Relaxed structures from a DFT study of these cases:
- an O vacancy near the interface of amorphous SiO2 on amorphous InGaZnO4
- an O vacancy with added 2 H near the interface of amorphous SiO2 on amorphous InGaZnO4

They can include metastable forms and reference structures, such as a clean host or a free molecule. Learned potentials proposed many of the starting structures, and made any amorphous part.

A periodic cell (Ga20H2In20O149Si35Zn20, charge +4), relaxed in r2SCAN:
246
Lattice="11 0 0 0 11 0 0 0 26.3236" pbc="T T T"
Si 9.363 10.093 0.076
O 4.766 10.312 0.101
O 7.674 10.012 0.239
O 9.887 0.553 0.354
O 6.788 1.927 0.441
Zn 8.931 2.122 0.364
Zn 0.51 5.847 0.459
O 1.619 7.511 0.51
O 4.705 3.745 0.587
Ga 6.304 0.184 0.724
O 2.153 2.514 0.696
O 2.111 10.41 0.796
In 5.476 5.823 0.92
O 9.614 6.051 0.96
O 6.699 7.502 1.141
O 10.086 9.08 1.146
In 8.698 7.628 1.822
Ga 0.966 8.806 1.833
Zn 3.065 3.897 1.887
O 9.226 3.217 1.958
In 1.89 1.019 2.144
O 1.166 4.79 2.092
O 6.035 10.895 2.51
Zn 4.58 9.485 2.644
Ga 10.813 3.651 2.718
O 4.341 5.459 2.677
O 2.734 8.535 2.841
Zn 7.962 2.461 3.086
O 0.017 7.562 3.072
O 0.733 10.336 3.124
O 3.476 0.02 3.351
O 0.592 2.13 3.414
O 3.267 2.655 3.438
O 6.188 2.907 3.471
O 8.213 8.675 3.567
Zn 0.911 5.985 3.714
Zn 3.706 7.067 3.7
Ga 5.55 4.586 3.811
O 7.027 5.69 3.762
Zn 7.428 10.387 3.817
In 5.027 1.273 4.014
O 8.556 0.974 4.186
O 5.151 8.334 4.25
Ga 2.224 9.902 4.157
O 10.435 4.589 4.343
In 10.632 0.69 4.641
Zn 6.859 7.518 4.672
In 9.968 8.243 4.744
O 2.432 6.212 4.911
Ga 2.522 2.254 5.085
In 8.526 5.1 5.092
O 6.227 0.005 5.306
O 1.707 0.629 5.438
O 4.833 4.712 5.524
O 8.5 7.071 5.718
O 2.615 9.081 5.728
O 10.547 9.917 5.732
O 4.196 1.934 5.909
Zn 5.07 9.382 5.968
O 7.486 3.506 6.106
Zn 10.884 3.686 6.121
O 0.164 7.09 6.137
Ga 3.146 5.042 6.247
In 7.828 1.312 6.29
O 10.039 1.944 6.331
O 1.859 3.596 6.28
Ga 1.891 7.558 6.441
Ga 5.65 3.713 6.875
O 6.186 8.042 7.016
O 9.614 4.945 7.094
In 1.955 10.54 7.267
O 2.904 6.4 7.454
O 4.222 10.252 7.533
O 8.16 10.627 7.488
Ga 4.465 1.084 7.602
Ga 10.108 6.729 7.602
Zn 10.005 9.924 7.574
O 6.074 2.001 7.672
Ga 7.537 8.932 7.848
O 3.922 3.957 7.907
Ga 8.211 4.085 7.996
O 6.5 4.946 8.084
O 1.508 8.652 8.206
O 2.697 1.328 8.276
Zn 10.273 1.705 8.335
Ga 2.272 3.113 8.344
O 9.218 8.198 8.265
O 0.254 0.054 8.512
Zn 5.759 6.777 8.468
O 8.414 2.322 8.591
O 0.475 3.282 8.798
O 0.315 6.261 9.032
In 2.302 7.031 9.397
Ga 6.751 1.724 9.481
O 4.314 7.726 9.512
O 6.817 9.171 9.565
In 4.753 9.721 9.627
O 4.985 0.826 9.655
Zn 4.65 4.187 9.746
Ga 10.761 4.683 9.747
O 8.918 4.873 9.671
Zn 0.791 9.57 9.875
O 2.955 3.127 10.257
O 6.35 3.378 10.4
O 6.338 6.393 10.51
O 2.663 10.132 10.494
O 3.492 5.645 10.628
In 3.018 1.144 10.65
Ga 7.37 4.949 10.654
In 8.142 9.842 10.937
O 10.214 10.096 10.929
O 7.399 0.777 10.969
Ga 4.761 6.923 11.315
O 1.477 8.003 11.333
O 9.688 2.188 11.518
O 0.575 4.793 11.489
Zn 2.604 4.318 11.709
Ga 10.569 0.622 11.879
O 4.832 8.766 11.927
O 1.265 1.465 12.122
In 7.691 2.408 12.255
Zn 0.046 3.204 12.405
O 7.845 4.514 12.39
In 0.473 6.672 12.514
O 3.78 0.455 12.55
In 2.832 9.358 12.55
H 8.618 4.957 12.791
O 7.757 9.153 12.894
O 5.727 2.402 13.067
O 4.479 6.413 13.115
Si 4.952 1.028 13.51
O 9.933 10.823 13.516
O 3.084 4.258 13.59
O 9.776 5.947 13.584
Ga 5.726 8.962 13.567
Zn 8.506 7.685 13.843
O 6.055 10.861 13.761
O 1.933 6.745 13.914
Si 3.27 5.881 14.023
O 1.445 10.292 13.96
O 10.645 8.318 14.147
In 1.941 1.463 14.231
O 8.348 1.845 14.195
O 10.999 2.603 14.215
Zn 7.966 10.91 14.158
Si 10.941 9.952 14.419
O 4.016 9.172 14.506
O 6.564 7.64 14.557
In 4.952 3.625 14.693
O 4.081 1.662 14.758
H 0.041 7.785 14.869
Si 9.597 2.477 15.038
O 6.414 4.939 15.054
Si 9.63 5.484 15.19
O 9.147 3.988 15.39
O 3.725 5.701 15.595
Si 6.779 6.387 15.593
O 8.456 6.518 15.631
O 10.478 10.11 15.948
O 10.961 5.81 16.021
Si 4.037 9.538 16.115
O 1.732 1.768 16.2
O 5.423 10.352 16.333
O 9.786 1.603 16.377
O 7.928 10.797 16.41
O 2.774 10.398 16.61
Si 9.511 0.084 16.834
O 4.383 3.671 16.918
O 4.169 8.225 17.024
Si 3.509 5.083 17.097
O 6.354 6.763 17.08
Si 6.497 0.107 17.237
O 6.165 1.708 17.246
Si 2.351 0.818 17.324
O 1.962 4.804 17.404
Si 0.51 5.527 17.546
Si 4.888 2.453 17.955
Si 5.116 7.309 17.962
O 3.677 1.416 18.07
O 4.186 5.991 18.234
O 0.667 6.999 18.188
O 10.496 4.592 18.378
O 9.765 10.786 18.371
O 1.257 0.584 18.479
O 6.56 10.545 18.734
Si 10.841 0.67 19.244
O 5.77 8.068 19.229
O 10.124 2.113 19.257
O 5.335 3.135 19.332
O 2.656 8.172 19.515
Si 1.223 7.426 19.65
Si 10.327 3.643 19.702
Si 5.923 9.575 19.881
O 4.4 9.979 20.253
O 3.145 3.998 20.418
O 0.22 8.446 20.399
O 1.441 6.083 20.503
O 0.67 3.619 20.571
O 9.099 4.164 20.63
O 0.059 0.062 20.704
Si 4.728 3.861 20.657
O 5.292 5.369 20.831
Si 3.361 8.872 20.809
Si 1.807 4.62 21.06
O 6.767 9.708 21.231
Si 0.614 9.7 21.376
O 2.214 9.653 21.627
O 4.065 7.682 21.674
O 5.026 2.989 21.976
Si 5.016 6.421 22.039
Si 8.843 3.978 22.225
O 6.468 6.978 22.412
O 7.595 3.002 22.482
O 1.922 4.734 22.661
Si 6.841 10.351 22.745
O 6.149 0.812 22.816
O 8.9 7.996 22.802
O 10.94 9.602 22.817
O 10.226 3.468 22.891
Si 6.17 2.408 22.963
O 8.519 5.389 23.001
O 8.437 10.578 23.004
Si 7.844 6.863 23.203
O 4.37 5.566 23.279
Si 9.467 9.4 23.397
O 6.185 9.394 23.849
Si 2.933 5.061 23.87
O 5.836 2.854 24.501
Si 10.612 3.472 24.467
O 2.395 6.337 24.729
O 0.759 2.371 24.759
O 3.002 3.695 24.765
O 7.586 6.91 24.817
O 9.625 9.347 24.994
O 3.006 0.919 25.124
O 10.932 4.949 25.104
O 2.895 9.086 25.052
O 9.146 3.202 25.167
Si 2.258 2.37 25.39
In 8.748 5.28 25.598
In 6.243 8.462 25.627
Si 2.813 7.577 25.689
Si 3.176 10.471 25.88
Si 5.998 3.221 26.068
O 4.366 7.282 26.172
O 6.924 4.558 26.302

A periodic cell (Ga20H2In20O149Si35Zn20, charge +4), relaxed in r2SCAN:
246
Lattice="11 0 0 0 11 0 0 0 26.3236" pbc="T T T"
Si 9.358 10.051 0.123
O 7.693 10.046 0.256
O 4.634 10.271 0.301
O 6.757 1.874 0.368
Zn 8.801 2.077 0.373
O 9.94 0.528 0.528
Zn 0.544 5.759 0.454
O 1.687 7.391 0.517
O 4.644 3.646 0.639
Ga 6.247 0.146 0.706
O 1.963 2.38 0.679
O 1.891 10.276 0.716
In 5.457 5.778 0.941
O 9.647 5.966 1.013
O 6.778 7.42 1.103
O 10.084 9.015 1.14
In 0.826 0.832 1.601
Ga 1.032 8.682 1.831
O 9.185 3.222 1.909
Zn 2.966 3.644 1.893
In 8.735 7.545 1.894
O 1.172 4.75 2.113
O 6.109 0.011 2.508
Zn 4.559 9.643 2.594
Ga 10.754 3.699 2.715
O 4.366 5.584 2.677
O 2.717 8.642 2.82
O 0.014 7.498 3.025
Zn 7.983 2.478 3.123
O 0.605 10.293 3.142
O 0.468 2.082 3.239
O 3.537 0.162 3.339
O 6.244 3.029 3.481
O 3.468 3.02 3.649
O 8.257 8.703 3.59
Zn 3.754 7.197 3.658
Ga 5.486 4.665 3.83
O 7.003 5.801 3.838
Zn 0.948 5.965 3.755
Zn 7.438 10.415 3.799
In 5.045 1.404 3.959
Ga 2.235 10.129 4.056
O 8.593 0.996 4.191
O 5.192 8.47 4.172
O 10.424 4.569 4.375
In 10.653 0.804 4.737
In 10.089 8.385 4.674
Zn 6.892 7.62 4.761
O 2.478 6.33 4.879
Ga 2.628 2.384 5.129
In 8.518 5.139 5.07
O 6.235 0.124 5.262
O 1.731 0.805 5.415
O 4.849 4.889 5.562
O 2.648 9.268 5.639
O 8.698 7.114 5.734
O 10.601 10.003 5.791
Zn 5.034 9.556 5.856
O 4.32 2.107 6.001
O 0.288 7.18 6.03
O 7.442 3.546 6.099
Ga 3.117 5.141 6.206
In 7.793 1.325 6.261
O 1.84 3.713 6.255
Zn 10.861 3.733 6.259
O 9.964 2.005 6.404
Ga 1.988 7.732 6.407
Ga 5.535 3.68 6.815
O 6.251 8.167 6.81
O 9.53 4.995 7.139
In 1.956 10.654 7.239
O 3.183 6.608 7.368
Ga 10.058 6.837 7.354
O 4.28 10.341 7.515
O 8.166 10.674 7.493
Zn 9.999 9.955 7.627
Ga 4.516 1.161 7.695
O 6.165 2.059 7.731
Zn 5.274 6.797 7.811
O 3.85 4.056 7.896
Ga 8.034 4.172 7.9
Ga 7.495 8.985 7.901
O 6.36 5.062 8.011
O 1.579 8.743 8.115
O 2.713 1.395 8.253
O 9.18 8.198 8.285
Zn 10.203 1.763 8.429
Ga 2.261 3.157 8.395
O 0.257 0.131 8.488
O 0.442 3.367 8.722
O 0.384 6.306 8.744
O 8.458 2.629 8.816
In 2.296 7.161 9.37
O 4.435 7.803 9.353
Ga 6.769 1.879 9.564
H 8.876 6.247 9.646
O 6.831 9.329 9.604
In 4.758 9.833 9.611
O 4.998 0.956 9.679
Zn 4.621 4.271 9.709
Ga 10.85 4.833 9.658
O 8.917 5.287 9.829
Zn 0.831 9.72 9.939
O 2.949 3.198 10.261
O 6.298 3.554 10.38
O 2.75 10.181 10.453
O 3.572 5.776 10.597
In 3.049 1.206 10.78
Ga 7.29 5.004 10.89
O 6.645 6.633 10.926
O 10.255 10.405 10.907
O 7.496 0.915 10.964
Ga 4.912 7.027 11.029
In 8.219 9.976 10.981
O 1.415 8.073 11.153
O 0.582 5.03 11.341
O 9.854 2.457 11.65
Zn 2.564 4.446 11.671
Ga 10.687 0.85 12.024
O 4.74 8.567 12.037
O 1.427 1.482 12.214
In 7.894 2.377 12.384
O 3.967 0.348 12.483
O 7.86 4.489 12.561
In 0.482 6.826 12.566
In 2.811 9.285 12.6
Zn 10.926 3.738 12.723
H 8.671 4.917 12.922
O 7.616 9.296 12.869
O 5.873 2.364 12.968
O 4.354 5.118 13.233
Si 5.001 1.067 13.482
O 2.29 6.846 13.54
O 9.872 10.927 13.495
O 2.035 4.165 13.59
O 10.13 5.439 13.635
O 10.341 8.276 13.583
Ga 5.752 9.002 13.586
O 1.33 10.057 13.812
Zn 8.49 7.865 13.851
O 6.031 10.906 13.949
Si 2.985 5.483 14.044
O 10.875 2.52 14.245
Si 10.804 9.751 14.171
In 1.938 1.942 14.259
Zn 7.948 10.944 14.255
O 8.253 1.889 14.394
O 6.607 7.517 14.425
In 5.263 3.728 14.524
O 4.081 9.125 14.54
O 4.095 1.908 14.577
Si 9.579 2.406 15.205
Si 9.805 5.351 15.255
O 6.536 4.936 15.418
O 8.642 6.502 15.473
O 3.394 5.494 15.61
Si 6.963 6.437 15.62
O 9.223 3.915 15.678
O 10.302 9.79 15.731
O 0.138 5.643 16.096
Si 4.048 9.488 16.139
O 1.823 1.837 16.246
O 9.876 1.358 16.387
O 5.424 10.287 16.445
O 7.932 10.663 16.459
O 2.784 10.389 16.55
Si 9.563 10.818 16.759
O 4.434 3.576 16.9
O 6.56 7.063 17.034
Si 3.55 4.951 17.134
O 4.146 8.171 17.061
Si 6.532 0.031 17.307
Si 2.419 0.8 17.299
O 6.253 1.638 17.299
Si 0.58 5.401 17.647
O 2.063 4.731 17.705
Si 4.95 2.397 17.941
Si 5.216 7.303 17.913
O 3.763 1.328 18.066
O 4.433 5.89 18.099
O 0.601 6.881 18.291
O 9.929 10.534 18.281
O 10.534 4.436 18.405
O 1.338 0.539 18.46
O 6.594 10.485 18.818
Si 10.899 0.525 19.166
O 10.119 1.937 19.205
O 5.348 3.095 19.335
O 5.776 7.998 19.268
O 2.621 7.994 19.597
Si 10.346 3.453 19.687
Si 1.163 7.299 19.741
Si 5.903 9.502 19.917
O 4.362 9.874 20.252
O 3.154 4.019 20.414
O 0.188 8.346 20.489
O 0.684 3.433 20.583
Si 4.732 3.827 20.642
O 9.093 3.966 20.591
O 1.311 5.962 20.624
O 0.105 10.965 20.65
Si 3.349 8.757 20.835
O 5.35 5.313 20.869
Si 1.771 4.493 21.08
O 6.693 9.626 21.31
Si 0.622 9.633 21.388
O 4.075 7.603 21.734
O 2.215 9.55 21.666
O 4.975 2.933 21.962
Si 5.031 6.344 22.08
Si 8.822 3.904 22.181
O 7.539 3 22.528
O 6.451 6.937 22.536
O 1.908 4.556 22.691
O 6.107 0.784 22.836
O 8.892 8.01 22.839
O 10.932 9.634 22.83
Si 6.803 10.329 22.783
O 10.184 3.383 22.886
O 8.577 5.374 22.856
Si 6.111 2.381 22.963
O 8.402 10.58 23.006
Si 7.901 6.802 23.188
O 4.359 5.454 23.289
Si 9.459 9.429 23.393
Si 2.921 4.955 23.869
O 6.171 9.438 23.966
Si 10.577 3.384 24.449
O 5.734 2.826 24.495
O 0.714 2.258 24.717
O 2.389 6.255 24.707
O 2.965 3.615 24.818
O 7.705 6.81 24.817
O 9.654 9.457 24.995
O 10.906 4.843 25.126
O 2.919 9.007 25.069
O 2.96 0.831 25.158
O 9.117 3.105 25.169
Si 2.202 2.285 25.378
In 6.332 8.323 25.602
In 8.744 5.176 25.685
Si 2.852 7.482 25.663
Si 3.102 10.389 25.928
Si 5.914 3.172 26.059
O 4.421 7.194 26.096
O 6.855 4.502 26.291

A periodic cell (Ga20H2In20O149Si35Zn20, charge +4), relaxed in r2SCAN:
246
Lattice="11 0 0 0 11 0 0 0 26.3236" pbc="T T T"
O 6.871 4.509 0.022
Si 9.38 10.056 0.111
O 7.712 10.049 0.218
O 4.651 10.254 0.274
O 6.759 1.869 0.418
Zn 8.81 2.076 0.384
Zn 0.522 5.739 0.457
O 1.661 7.38 0.527
O 9.954 0.528 0.55
Ga 6.259 0.128 0.71
O 1.958 2.379 0.674
O 4.648 3.65 0.663
O 1.915 10.263 0.736
In 5.452 5.788 0.966
O 9.621 5.957 0.991
O 6.738 7.458 1.114
O 10.075 9.006 1.141
In 0.847 0.817 1.604
Ga 1.017 8.657 1.843
O 9.176 3.188 1.944
Zn 2.965 3.636 1.892
In 8.714 7.54 1.86
O 1.149 4.725 2.124
O 6.107 10.928 2.509
Zn 4.559 9.573 2.604
Ga 10.748 3.659 2.736
O 4.322 5.539 2.675
O 2.71 8.592 2.834
O 0.003 7.467 3.032
Zn 7.968 2.412 3.13
O 0.601 10.257 3.143
O 3.54 0.099 3.347
O 0.475 2.046 3.258
O 6.222 2.946 3.47
O 3.468 2.964 3.639
O 8.231 8.619 3.603
Zn 3.726 7.136 3.683
Ga 5.415 4.562 3.814
O 6.938 5.706 3.846
Zn 0.93 5.931 3.756
Zn 7.433 10.338 3.804
In 5.051 1.32 3.98
Ga 2.23 10.078 4.064
O 8.572 0.924 4.194
O 5.171 8.397 4.203
O 10.396 4.521 4.396
In 10.632 0.729 4.713
In 10.057 8.311 4.687
Zn 6.862 7.518 4.758
O 2.446 6.275 4.909
Ga 2.61 2.306 5.103
In 8.463 5.04 5.058
O 6.243 0.027 5.29
O 1.706 0.725 5.39
O 4.786 4.778 5.542
O 8.677 7.011 5.735
O 2.61 9.209 5.658
O 10.507 9.948 5.811
Zn 5.049 9.457 5.894
O 4.292 1.986 5.993
O 7.401 3.428 6.086
O 0.27 7.148 6.055
O 1.806 3.62 6.236
Zn 10.829 3.648 6.248
Ga 3.077 5.058 6.223
In 7.792 1.219 6.296
O 9.947 1.909 6.398
Ga 1.978 7.665 6.431
Ga 5.478 3.58 6.796
O 6.227 8.051 6.855
O 9.498 4.898 7.166
In 1.897 10.577 7.218
Ga 10.028 6.736 7.34
O 3.165 6.537 7.388
O 4.317 10.173 7.585
O 8.089 10.581 7.626
Ga 4.5 0.996 7.702
O 6.097 1.956 7.737
Zn 9.955 9.877 7.668
O 3.805 3.977 7.875
Ga 7.963 4.089 7.873
O 6.329 5.02 7.915
Zn 5.205 6.719 7.878
Ga 7.476 8.849 7.935
O 2.714 1.261 8.208
O 1.611 8.691 8.177
O 9.171 8.089 8.299
Zn 10.186 1.687 8.426
Ga 2.252 3.012 8.383
O 0.236 0.052 8.491
O 8.427 2.539 8.747
O 0.438 3.268 8.725
O 0.365 6.213 8.727
In 2.276 7.053 9.39
Ga 6.738 1.793 9.523
O 4.411 7.602 9.531
Ga 10.81 4.741 9.62
O 5.001 0.772 9.742
Zn 4.563 4.203 9.699
H 8.895 6.21 9.662
O 6.871 8.931 9.729
In 4.748 9.633 9.704
O 8.886 5.26 9.887
Zn 0.905 9.679 9.986
O 2.977 3.048 10.205
O 6.319 3.566 10.179
H 6.72 7.332 10.426
O 3.415 5.598 10.634
O 2.823 10.124 10.707
O 7.545 0.786 10.825
O 10.288 10.364 10.884
In 3.167 1.141 10.955
Ga 7.328 4.885 10.965
O 6.498 6.534 10.987
In 8.277 9.885 10.966
O 1.393 7.998 11.145
O 0.465 4.954 11.338
Ga 4.656 6.753 11.445
O 9.725 2.45 11.51
Zn 2.298 4.213 11.563
Ga 10.642 0.884 11.919
O 1.323 1.604 12.021
O 4.721 8.514 12.083
In 7.804 2.256 12.268
O 5.72 2.324 12.476
In 0.478 6.785 12.573
Zn 10.464 3.832 12.653
O 7.628 4.354 12.655
In 2.755 9.113 12.748
O 7.619 9.249 12.836
O 3.606 0.835 13.052
O 4.629 5.608 13.094
O 9.813 10.984 13.419
O 2.45 4.155 13.485
O 2.355 6.869 13.474
O 10.346 8.322 13.508
Si 5.072 1.316 13.605
Ga 5.765 9.056 13.583
O 10.175 5.522 13.651
O 1.279 10.134 13.746
O 6.023 10.981 13.705
Zn 8.517 7.879 13.881
In 1.957 1.99 14.042
In 5.883 4.013 14.013
Si 3.203 5.558 13.963
O 10.855 2.614 14.127
Si 10.755 9.807 14.092
O 8.209 1.947 14.316
Zn 7.899 10.981 14.268
O 6.631 7.669 14.54
O 4.095 9.161 14.551
O 4.936 2.328 14.836
Si 9.563 2.466 15.107
Si 9.802 5.407 15.247
O 3.535 5.552 15.53
O 8.663 6.576 15.491
O 9.196 3.962 15.614
O 6.44 5.129 15.553
Si 6.991 6.587 15.727
O 10.252 9.83 15.651
O 2.109 1.968 16.006
O 0.12 5.697 16.1
Si 4.095 9.616 16.135
O 9.915 1.409 16.266
O 5.441 10.507 16.303
O 7.936 10.747 16.427
O 2.787 10.467 16.502
Si 9.573 10.886 16.694
O 4.457 3.671 17.095
Si 3.624 5.03 17.084
O 4.276 8.377 17.134
Si 2.505 0.942 17.167
O 6.661 7.222 17.153
Si 6.537 0.121 17.299
O 6.351 1.716 17.436
O 2.106 4.855 17.615
Si 0.613 5.472 17.634
O 3.827 1.348 18.026
Si 5 2.462 17.998
Si 5.266 7.409 17.974
O 4.435 6.036 18.058
O 1.296 0.834 18.221
O 9.98 10.624 18.207
O 0.614 6.947 18.292
O 10.584 4.494 18.409
O 6.551 10.432 18.751
Si 10.949 0.647 19.06
O 10.089 2.007 19.206
O 5.768 8.009 19.393
O 5.382 3.036 19.463
O 2.633 8.046 19.625
Si 10.347 3.522 19.689
Si 1.173 7.347 19.747
Si 5.901 9.544 19.948
O 4.368 9.921 20.319
O 3.148 4.043 20.4
O 0.294 0.031 20.493
O 0.19 8.395 20.486
O 0.673 3.476 20.602
O 9.095 4.046 20.597
O 1.315 6.002 20.623
Si 4.716 3.838 20.688
O 5.332 5.33 20.9
Si 3.357 8.789 20.879
Si 1.776 4.531 21.076
Si 0.643 9.708 21.336
O 6.729 9.723 21.315
O 2.211 9.561 21.716
O 4.069 7.628 21.779
O 4.908 2.996 22.057
Si 5.035 6.373 22.101
Si 8.808 3.948 22.183
O 7.502 3.065 22.512
O 6.468 6.971 22.524
O 1.933 4.585 22.686
O 10.864 9.808 22.726
Si 6.769 10.378 22.813
O 6.079 0.835 22.861
O 10.157 3.388 22.887
O 8.591 5.411 22.904
O 8.905 8.061 22.86
Si 6.09 2.431 22.991
O 8.352 10.629 23.11
Si 7.908 6.852 23.198
O 4.38 5.498 23.336
Si 9.458 9.497 23.392
Si 2.938 4.962 23.877
O 6.101 9.455 23.953
Si 10.566 3.378 24.445
O 5.767 2.852 24.54
O 0.712 2.26 24.707
O 2.374 6.238 24.732
O 2.972 3.609 24.814
O 7.687 6.854 24.828
O 9.749 9.496 24.985
O 10.894 4.838 25.121
O 2.901 8.995 25.075
O 2.952 0.822 25.162
O 9.11 3.096 25.174
Si 2.2 2.283 25.371
In 8.729 5.184 25.641
In 6.275 8.341 25.594
Si 2.83 7.472 25.677
Si 3.106 10.379 25.925
Si 5.931 3.178 26.105
O 4.397 7.192 26.122

A periodic cell (Ga20H2In20O149Si35Zn20, charge +4), relaxed in r2SCAN:
246
Lattice="11 0 0 0 11 0 0 0 26.3236" pbc="T T T"
O 6.875 4.507 -0.001
Si 9.383 10.068 0.122
O 7.721 10.06 0.279
O 4.676 10.269 0.272
O 6.759 1.871 0.373
Zn 8.805 2.074 0.362
Zn 0.564 5.76 0.446
O 9.971 0.542 0.521
O 1.701 7.399 0.543
O 4.657 3.654 0.648
Ga 6.264 0.144 0.749
O 1.987 2.394 0.673
O 1.94 10.284 0.729
In 5.498 5.784 1.016
O 9.668 5.965 1.003
O 6.803 7.434 1.109
O 10.132 9.024 1.115
In 0.863 0.839 1.596
O 9.177 3.197 1.908
Zn 2.978 3.659 1.912
In 8.783 7.566 1.861
Ga 1.037 8.69 1.859
O 1.166 4.741 2.108
O 6.105 10.949 2.546
Zn 4.557 9.611 2.646
Ga 10.746 3.685 2.701
O 4.304 5.545 2.686
O 2.724 8.625 2.848
Zn 7.972 2.483 3.134
O 0.01 7.505 3.058
O 0.625 10.301 3.121
O 0.486 2.081 3.244
O 3.539 0.141 3.384
O 6.218 2.94 3.517
O 8.253 8.705 3.528
O 3.483 3.044 3.69
Zn 0.927 5.946 3.742
Zn 3.709 7.152 3.693
Ga 5.374 4.541 3.842
O 6.92 5.661 3.759
Zn 7.479 10.414 3.838
In 5.071 1.319 4.055
Ga 2.223 10.113 4.09
O 8.573 1.016 4.231
O 5.164 8.412 4.22
O 10.384 4.565 4.341
Zn 6.857 7.532 4.587
In 10.64 0.762 4.7
In 10.001 8.279 4.735
O 2.437 6.272 4.923
Ga 2.617 2.321 5.13
In 8.447 5.098 5.065
O 6.287 0.054 5.345
O 1.705 0.743 5.424
O 4.851 4.824 5.611
O 8.508 7.08 5.633
O 2.569 9.204 5.66
O 10.47 9.972 5.747
Zn 5.107 9.477 5.93
O 4.267 1.984 6.013
O 0.222 7.126 6.107
O 7.442 3.529 6.175
Zn 10.863 3.717 6.158
Ga 3.119 5.08 6.244
O 1.839 3.649 6.298
In 7.833 1.312 6.372
O 10.015 1.973 6.38
Ga 1.948 7.657 6.427
Ga 5.59 3.693 6.904
O 6.195 8.109 6.942
O 9.573 4.973 7.057
In 1.975 10.576 7.257
O 3.18 6.561 7.395
Ga 10.159 6.719 7.553
Zn 9.974 9.928 7.601
O 4.253 10.244 7.563
O 8.104 10.627 7.649
Ga 4.497 1.069 7.706
O 6.077 2.038 7.772
O 3.859 4.017 7.933
Zn 5.235 6.74 7.909
Ga 7.527 8.874 7.918
Ga 8.158 4.158 7.991
O 6.394 5.02 8.142
O 9.238 8.162 8.232
O 1.564 8.654 8.162
O 2.712 1.331 8.305
Zn 10.27 1.712 8.38
Ga 2.266 3.11 8.403
O 0.272 0.054 8.464
O 8.425 2.406 8.639
O 0.468 3.262 8.829
O 0.452 6.163 8.853
In 2.325 7.073 9.408
Ga 6.78 1.799 9.545
O 4.418 7.682 9.512
O 8.945 5.008 9.631
O 5.019 0.807 9.717
Ga 10.795 4.708 9.748
O 6.893 9.006 9.708
In 4.769 9.705 9.699
Zn 4.654 4.196 9.755
Zn 0.802 9.635 9.912
O 2.994 3.119 10.283
H 6.82 7.451 10.313
O 6.379 3.503 10.44
O 2.695 10.107 10.492
In 2.995 1.128 10.726
Ga 7.449 5.024 10.663
O 3.561 5.654 10.652
O 6.589 6.642 10.863
O 10.218 10.374 10.858
O 7.428 0.889 11.027
In 8.198 9.976 10.986
O 1.393 8.002 11.186
O 0.621 4.912 11.438
Ga 4.765 6.937 11.359
O 9.663 2.456 11.621
Zn 2.546 4.326 11.701
Ga 10.551 0.87 11.907
O 4.78 8.766 11.941
O 1.295 1.489 12.122
In 7.649 2.517 12.351
O 7.828 4.637 12.43
O 3.743 0.401 12.591
In 0.457 6.777 12.589
In 2.766 9.246 12.603
Zn 10.787 3.636 12.665
H 8.632 5.011 12.846
O 7.625 9.284 12.882
O 5.643 2.444 13.03
O 4.67 6.363 13.142
Si 4.879 1.069 13.528
O 9.868 10.952 13.459
O 3.008 4.427 13.582
O 10.145 5.403 13.609
O 10.361 8.301 13.59
Ga 5.73 9.027 13.57
O 2.185 7.083 13.672
O 5.996 10.941 13.831
O 1.317 10.165 13.881
Si 3.349 6.017 13.991
Zn 8.497 7.958 13.993
Zn 7.913 -0.001 14.161
In 1.83 1.36 14.208
O 10.954 2.556 14.236
Si 10.765 9.781 14.167
O 8.27 1.923 14.281
O 4.052 9.152 14.54
In 4.868 3.691 14.636
O 6.604 7.718 14.617
O 3.981 1.748 14.723
O 6.386 4.943 15.038
Si 9.593 2.412 15.121
Si 9.762 5.336 15.21
O 8.548 6.428 15.366
Si 6.862 6.371 15.529
O 9.206 3.898 15.637
O 3.681 5.801 15.594
O 10.23 9.803 15.712
O 0.04 5.731 16.079
Si 4.085 9.507 16.145
O 1.681 1.638 16.184
O 9.855 1.376 16.317
O 5.391 10.427 16.372
O 7.891 10.738 16.438
O 2.783 10.303 16.644
Si 9.518 10.86 16.736
O 4.399 3.699 16.862
Si 3.571 5.134 17.092
O 6.559 6.743 17.06
O 4.337 8.207 17.05
Si 6.498 0.124 17.275
Si 2.377 0.748 17.308
O 6.209 1.733 17.271
O 2.054 4.851 17.505
Si 0.547 5.466 17.599
Si 4.896 2.477 17.905
Si 5.308 7.275 17.942
O 3.701 1.421 17.991
O 4.364 5.969 18.209
O 0.569 6.924 18.28
O 9.91 10.578 18.251
O 10.579 4.45 18.386
O 1.349 0.521 18.523
O 6.556 10.556 18.777
Si 10.879 0.54 19.169
O 10.129 1.968 19.177
O 5.921 8.023 19.239
O 5.296 3.159 19.298
O 2.6 8.003 19.574
Si 10.365 3.478 19.675
Si 1.139 7.32 19.734
Si 5.93 9.537 19.886
O 4.369 9.853 20.175
O 3.147 4.069 20.43
O 0.175 8.369 20.486
O 0.694 3.443 20.584
Si 4.725 3.866 20.642
O 9.113 3.997 20.576
O 1.276 5.976 20.605
O 0.038 10.977 20.658
Si 3.342 8.773 20.798
O 5.365 5.341 20.865
Si 1.757 4.523 21.094
O 6.693 9.691 21.288
Si 0.613 9.658 21.382
O 2.217 9.595 21.614
O 4.077 7.627 21.7
O 4.993 2.95 21.942
Si 5.033 6.374 22.073
Si 8.833 3.931 22.169
O 7.551 3.021 22.503
O 6.449 6.968 22.535
O 1.891 4.602 22.701
O 8.576 5.399 22.837
O 8.895 8.03 22.834
O 10.951 9.638 22.836
Si 6.822 10.358 22.78
O 6.12 0.811 22.855
O 10.192 3.406 22.878
Si 6.126 2.41 22.962
O 8.425 10.605 22.979
Si 7.901 6.825 23.188
O 4.35 5.481 23.27
Si 9.468 9.447 23.387
Si 2.926 4.971 23.877
O 6.215 9.44 23.954
Si 10.588 3.394 24.443
O 5.764 2.869 24.493
O 0.73 2.272 24.708
O 2.408 6.254 24.744
O 2.986 3.614 24.796
O 7.706 6.821 24.817
O 9.65 9.479 24.987
O 10.914 4.853 25.118
O 2.946 9.001 25.081
O 2.975 0.833 25.153
O 9.128 3.11 25.161
Si 2.22 2.29 25.372
In 6.323 8.34 25.615
In 8.748 5.183 25.681
Si 2.875 7.484 25.7
Si 3.134 10.392 25.927
Si 5.927 3.184 26.071
O 4.441 7.189 26.139
